Relaxed surfaces of MoS2 (P-3m1)

Miller indices refer to the conventional cell with roughly a = 3.2 Å, c = 6.2 Å. A slab's termination, or an adsorbate's site, needn't be the most stable one. Unless it was free, the lattice is the bulk crystal's, which may come from another functional.

A (0001) slab (2 Mo and 4 S atoms), relaxed in r2SCAN+D4:
6
Lattice="3.2205 0 0 -1.6102 2.789 0 0 0 23.668" pbc="T T F"
S 1.61 0.93 7.296
Mo 0 0 8.846
S 0 1.859 10.39
S 1.61 0.93 13.278
Mo 0 0 14.822
S 0 1.859 16.372

A (0001) slab with Cl added as an adsorbate (1 Cl, 6 Mo and 12 S atoms), relaxed in r2SCAN+D4 with the first 9 atoms held:
19
Lattice="0 5.578 0 -4.8307 2.789 0 0 0 23.668" pbc="T T F"
S -1.61 0.93 6.046
S -3.22 3.719 6.046
S 0 3.719 6.046
Mo 0 0 7.596
Mo -1.61 2.789 7.596
Mo -3.22 5.578 7.596
S -3.22 1.859 9.14
S 0 1.859 9.14
S -1.61 4.648 9.14
S -1.699 0.982 12.121
S -3.22 3.616 12.121
S -4.742 6.56 12.121
Mo -0.26 0.151 13.672
Mo -1.35 2.94 13.672
Mo -3.22 5.277 13.671
S -3.22 1.859 14.819
S 0 1.86 15.317
S -1.611 4.649 15.317
Cl -3.22 7.426 16.955

A (0001) slab with Cl added as an adsorbate (1 Cl, 6 Mo and 12 S atoms), relaxed in r2SCAN+D4 with the first 9 atoms held:
19
Lattice="0 5.578 0 -4.8307 2.789 0 0 0 23.668" pbc="T T F"
S -1.61 0.93 6.046
S -3.22 3.719 6.046
S 0 3.719 6.046
Mo 0 0 7.596
Mo -1.61 2.789 7.596
Mo -3.22 5.578 7.596
S -3.22 1.859 9.14
S 0 1.859 9.14
S -1.61 4.648 9.14
S -1.61 0.93 11.912
S -3.22 3.719 12.152
S 0 3.719 12.152
Mo -0.211 0.122 13.603
Mo -1.61 2.545 13.603
Mo -3.009 5.7 13.603
S -3.211 1.854 15.179
S -0.009 1.854 15.179
S -1.61 4.659 15.179
Cl -1.61 0.93 17.339

A (0001) slab (6 Mo and 12 S atoms), relaxed in r2SCAN+D4 with the first 9 atoms held:
18
Lattice="0 5.578 0 -4.8307 2.789 0 0 0 23.668" pbc="T T F"
S -1.61 0.93 6.046
S -3.22 3.719 6.046
S 0 3.719 6.046
Mo 0 0 7.596
Mo -1.61 2.789 7.596
Mo -3.22 5.578 7.596
S -3.22 1.859 9.14
S 0 1.859 9.14
S -1.61 4.648 9.14
S -1.682 0.972 12.159
S -3.22 3.636 12.159
S -4.759 6.55 12.159
Mo -0.248 0.144 13.723
Mo -1.362 2.933 13.723
Mo -3.22 5.291 13.722
S -3.22 1.859 14.927
S 0 1.86 15.358
S -1.611 4.649 15.358

A (01-13) slab (6 Mo and 12 S atoms), relaxed in RPBE with the first 8 atoms held:
18
Lattice="3.2205 0 0 -1.6102 10.2963 0 0 0 24.1611" pbc="T T F"
S 0 0.601 10.37
S 1.61 6.198 10.541
Mo 0 4.533 11.268
S 1.61 2.867 11.995
S 0 8.465 12.166
Mo 1.61 6.799 12.893
S 0 5.134 13.62
S 0 0.435 13.792
S 1.61 1.674 7.236
S 0 8.774 7.659
Mo 0 0.138 8.137
S 0 4.016 8.861
Mo 1.61 2.43 9.695
Mo 0 8.902 14.466
S 1.61 7.316 15.3
Mo 0 0.898 16.024
S 1.61 2.559 16.502
S 0 9.658 16.925

A (01-13) slab (6 Mo and 12 S atoms), relaxed in RPBE with the first 9 atoms held:
18
Lattice="3.2205 0 0 -1.6102 10.2963 0 0 0 24.1611" pbc="T T F"
S 1.61 1.674 5.986
S 0 8.774 6.409
Mo 0 0.138 6.887
S 0 4.016 7.611
Mo 1.61 2.43 8.445
S 0 0.601 9.12
S 1.61 6.198 9.291
Mo 0 4.533 10.018
S 1.61 2.867 10.745
S 0 8.607 11.113
Mo 1.61 7 11.901
S 0 5.195 12.345
S 0 0.354 13.093
Mo 0 8.776 13.503
S 1.61 7.146 14.261
Mo 0 0.624 15.356
S 1.61 2.218 16.014
S 0 9.291 16.068

A (01-13) slab with Cl added as an adsorbate (1 Cl, 12 Mo and 24 S atoms), relaxed in RPBE with the first 18 atoms held:
37
Lattice="6.441 0 0 -1.6102 10.2963 0 0 0 24.1611" pbc="T T F"
S 1.61 1.674 5.986
S 4.831 1.674 5.986
S 0 8.774 6.409
S 3.22 8.774 6.409
Mo 0 0.138 6.887
Mo 3.22 0.138 6.887
S 0 4.016 7.611
S 3.22 4.016 7.611
Mo 1.61 2.43 8.445
Mo 4.831 2.43 8.445
S 0 0.601 9.12
S 3.22 0.601 9.12
S 1.61 6.198 9.291
S 4.831 6.198 9.291
Mo 0 4.533 10.018
Mo 3.22 4.533 10.018
S 1.61 2.867 10.745
S 4.831 2.867 10.745
S 3.198 8.633 11.104
S -0.026 8.43 11.16
Mo 1.807 6.771 11.751
Mo 4.606 6.873 11.863
S -0.052 5.184 12.313
S 3.226 4.992 12.424
S 3.135 0.373 12.915
S -0.018 0.151 13.525
Mo 0.17 8.721 13.476
Mo 2.986 8.758 13.485
S 1.579 6.963 14.186
S 4.741 7.197 14.19
Mo 2.976 0.635 15.164
S 4.806 2.152 15.503
S 1.685 2.547 15.626
Mo 0.251 0.793 15.996
S 0.04 9.146 15.973
S 3.073 9.436 15.951
Cl 0.126 0.654 18.286

A (01-13) slab (12 Mo and 24 S atoms), relaxed in RPBE with the first 18 atoms held:
36
Lattice="6.441 0 0 -1.6102 10.2963 0 0 0 24.1611" pbc="T T F"
S 1.61 1.674 5.986
S 4.831 1.674 5.986
S 0 8.774 6.409
S 3.22 8.774 6.409
Mo 0 0.138 6.887
Mo 3.22 0.138 6.887
S 0 4.016 7.611
S 3.22 4.016 7.611
Mo 1.61 2.43 8.445
Mo 4.831 2.43 8.445
S 0 0.601 9.12
S 3.22 0.601 9.12
S 1.61 6.198 9.291
S 4.831 6.198 9.291
Mo 0 4.533 10.018
Mo 3.22 4.533 10.018
S 1.61 2.867 10.745
S 4.831 2.867 10.745
S 3.211 8.647 11.124
S 0.034 8.449 11.174
Mo 1.799 6.85 11.829
Mo 4.629 6.866 11.845
S -0.016 5.207 12.31
S 3.239 5.019 12.415
S 3.216 0.424 13.038
S 0.036 0.266 13.091
Mo 0.229 8.757 13.515
Mo 3.04 8.784 13.523
S 1.648 6.988 14.22
S 4.82 7.223 14.163
Mo 0.174 0.55 15.305
Mo 3.075 0.571 15.308
S 1.612 2.324 15.789
S 4.857 2.059 15.955
S 0.032 9.126 16.022
S 3.211 9.331 16.035

A (01-13) slab with N added as an adsorbate (12 Mo, 1 N and 24 S atoms), relaxed in RPBE with the first 18 atoms held:
37
Lattice="6.441 0 0 -1.6102 10.2963 0 0 0 24.1611" pbc="T T F"
S 1.61 1.674 5.986
S 4.831 1.674 5.986
S 0 8.774 6.409
S 3.22 8.774 6.409
Mo 0 0.138 6.887
Mo 3.22 0.138 6.887
S 0 4.016 7.611
S 3.22 4.016 7.611
Mo 1.61 2.43 8.445
Mo 4.831 2.43 8.445
S 0 0.601 9.12
S 3.22 0.601 9.12
S 1.61 6.198 9.291
S 4.831 6.198 9.291
Mo 0 4.533 10.018
Mo 3.22 4.533 10.018
S 1.61 2.867 10.745
S 4.831 2.867 10.745
S -0.015 8.628 11.084
S 3.22 8.462 11.167
Mo 1.387 6.85 11.822
Mo 5.019 6.802 11.781
S 3.184 5.185 12.31
S 0.01 5.003 12.425
S 0.012 0.402 13.022
S 3.2 0.197 13.36
Mo -0.237 8.75 13.46
Mo 3.406 8.756 13.469
S 1.574 7.221 14.149
S 4.802 6.981 14.2
S 4.963 2.466 15.201
Mo 6.327 0.587 15.315
Mo 3.501 0.692 15.731
S 0.013 9.315 15.928
S 3.322 9.179 16.082
S 1.264 2.122 16.592
N 2.684 1.454 17.183

A (01-13) slab with N added as an adsorbate (12 Mo, 1 N and 24 S atoms), relaxed in RPBE with the first 18 atoms held:
37
Lattice="6.441 0 0 -1.6102 10.2963 0 0 0 24.1611" pbc="T T F"
S 1.61 1.674 5.986
S 4.831 1.674 5.986
S 0 8.774 6.409
S 3.22 8.774 6.409
Mo 0 0.138 6.887
Mo 3.22 0.138 6.887
S 0 4.016 7.611
S 3.22 4.016 7.611
Mo 1.61 2.43 8.445
Mo 4.831 2.43 8.445
S 0 0.601 9.12
S 3.22 0.601 9.12
S 1.61 6.198 9.291
S 4.831 6.198 9.291
Mo 0 4.533 10.018
Mo 3.22 4.533 10.018
S 1.61 2.867 10.745
S 4.831 2.867 10.745
S 3.22 8.662 11.08
S -0.002 8.522 11.171
Mo 1.762 6.936 11.859
Mo 4.68 6.938 11.861
S -0.001 5.233 12.309
S 3.221 5.089 12.398
S -0.009 0.3 13.216
S 3.222 0.295 13.221
Mo -0.01 8.723 13.531
Mo 3.223 8.703 13.454
S 1.624 7.094 14.238
S 4.811 7.087 14.241
S 1.605 2.577 15.142
Mo 0.181 0.59 15.524
Mo 3.031 0.59 15.526
S 3.217 9.311 16.023
S 4.826 2.065 16.137
S -0.005 9.084 16.137
N 1.605 1.661 16.557

A (01-13) slab with N added as an adsorbate (12 Mo, 1 N and 24 S atoms), relaxed in RPBE with the first 18 atoms held:
37
Lattice="6.441 0 0 -1.6102 10.2963 0 0 0 24.1611" pbc="T T F"
S 1.61 1.674 5.986
S 4.831 1.674 5.986
S 0 8.774 6.409
S 3.22 8.774 6.409
Mo 0 0.138 6.887
Mo 3.22 0.138 6.887
S 0 4.016 7.611
S 3.22 4.016 7.611
Mo 1.61 2.43 8.445
Mo 4.831 2.43 8.445
S 0 0.601 9.12
S 3.22 0.601 9.12
S 1.61 6.198 9.291
S 4.831 6.198 9.291
Mo 0 4.533 10.018
Mo 3.22 4.533 10.018
S 1.61 2.867 10.745
S 4.831 2.867 10.745
S 0 8.609 11.072
S 3.221 8.632 11.123
Mo 1.61 7.016 11.896
Mo 4.831 7.016 11.898
S 0 5.207 12.341
S 3.22 5.215 12.344
S 0.033 0.31 13.204
S 3.186 0.312 13.202
Mo 0.001 8.718 13.451
Mo 3.218 8.771 13.497
S 1.618 7.155 14.285
S 4.822 7.158 14.286
N 4.83 2.066 14.726
Mo -0.01 0.843 15.51
Mo 3.228 0.843 15.509
S -0.001 9.374 15.963
S 3.219 9.479 16.185
S 1.609 2.331 16.337
S 4.829 2.467 16.369

A (0001) slab with H added as an adsorbate (1 H, 6 Mo and 12 S atoms), relaxed in RPBE with the first 9 atoms held:
19
Lattice="0 5.578 0 -4.8307 2.789 0 0 0 23.7033" pbc="T T F"
S -1.61 0.93 4.95
S -3.22 3.719 4.95
S 0 3.719 4.95
Mo 0 0 6.532
Mo -1.61 2.789 6.532
Mo -3.22 5.578 6.532
S -3.22 1.859 8.114
S 0 1.859 8.114
S -1.61 4.648 8.114
S -3.343 3.682 13.028
S -0.018 3.817 13.034
S -1.813 1.051 13.067
Mo -1.536 3.08 14.599
Mo -3.286 5.355 14.622
Mo -0.369 5.711 14.563
S -3.131 1.811 16.177
S -0.114 1.929 16.21
S -1.722 4.701 16.297
H -4.312 7.933 16.603

A (01-13) slab with C added as an adsorbate (1 C, 12 Mo and 24 S atoms), relaxed in RPBE with the first 18 atoms held:
37
Lattice="6.441 0 0 -1.6102 10.2963 0 0 0 24.1611" pbc="T T F"
S 1.61 1.674 5.986
S 4.831 1.674 5.986
S 0 8.774 6.409
S 3.22 8.774 6.409
Mo 0 0.138 6.887
Mo 3.22 0.138 6.887
S 0 4.016 7.611
S 3.22 4.016 7.611
Mo 1.61 2.43 8.445
Mo 4.831 2.43 8.445
S 0 0.601 9.12
S 3.22 0.601 9.12
S 1.61 6.198 9.291
S 4.831 6.198 9.291
Mo 0 4.533 10.018
Mo 3.22 4.533 10.018
S 1.61 2.867 10.745
S 4.831 2.867 10.745
S 0.025 8.467 11.097
S 3.206 8.641 11.085
Mo 1.798 6.858 11.8
Mo 4.614 6.852 11.791
S -0.018 5.213 12.291
S 3.228 5.032 12.426
S 0.02 0.249 13.137
S 3.164 0.48 13.06
Mo 0.202 8.792 13.342
Mo 2.973 8.852 13.518
S 4.861 7.299 14.112
S 1.576 7.04 14.182
Mo 3.432 0.508 15.432
Mo 6.226 0.473 15.371
S 4.856 2.323 15.559
S 3.177 9.018 16.015
S 1.472 2.013 16.244
S -0.109 9.517 16.625
C 2.335 0.709 17.139

A (01-13) slab (12 Mo and 24 S atoms), relaxed in RPBE with the first 18 atoms held:
36
Lattice="6.441 0 0 -1.6102 10.2963 0 0 0 24.1611" pbc="T T F"
S 1.61 1.674 5.986
S 4.831 1.674 5.986
S 0 8.774 6.409
S 3.22 8.774 6.409
Mo 0 0.138 6.887
Mo 3.22 0.138 6.887
S 0 4.016 7.611
S 3.22 4.016 7.611
Mo 1.61 2.43 8.445
Mo 4.831 2.43 8.445
S 0 0.601 9.12
S 3.22 0.601 9.12
S 1.61 6.198 9.291
S 4.831 6.198 9.291
Mo 0 4.533 10.018
Mo 3.22 4.533 10.018
S 1.61 2.867 10.745
S 4.831 2.867 10.745
S 3.216 8.625 11.094
S 0.038 8.477 11.182
Mo 1.793 6.853 11.821
Mo 4.64 6.861 11.833
S -0.011 5.208 12.306
S 3.238 5.026 12.414
S 3.252 0.433 13.023
S 0.021 0.276 13.073
Mo 0.231 8.775 13.513
Mo 3.047 8.786 13.5
S 1.635 7.001 14.214
S 4.843 7.235 14.151
Mo 3.383 0.59 15.293
Mo 6.299 0.571 15.285
S 4.854 2.347 15.751
S 1.607 2.087 15.933
S 3.209 9.159 16
S 0.029 9.339 16.025
